Relaxed point defects in LuCuGa3 (I4mm)

Each is one defect in a periodic cell, named by the atoms that it adds and removes. Nearby atoms may have rearranged, and its site needn't be the most stable one. Unless it was free, the lattice is the bulk crystal's, which may come from another functional.

One interstitial H atom (Cu2Ga6HLu2), relaxed in r2SCAN with the lattice free:
11
Lattice="3.986 4.0371 -0.0447 4.0228 -4.0737 -0.0472 -5.9735 6.1086 -5.3062" pbc="T T T"
Ga -3.912 4.043 -4.436
Ga -0.007 3.963 -4.416
Ga 0.096 6.025 -2.896
Ga 0.085 1.954 -2.795
Ga 2.076 3.983 -2.799
Ga -1.987 3.993 -2.683
Cu 2.121 -2.117 -1.444
Cu 2.109 1.963 -1.433
H 3.438 1.942 -0.457
Lu 4.081 -0.079 -0.219
Lu 4.041 3.977 -0.23
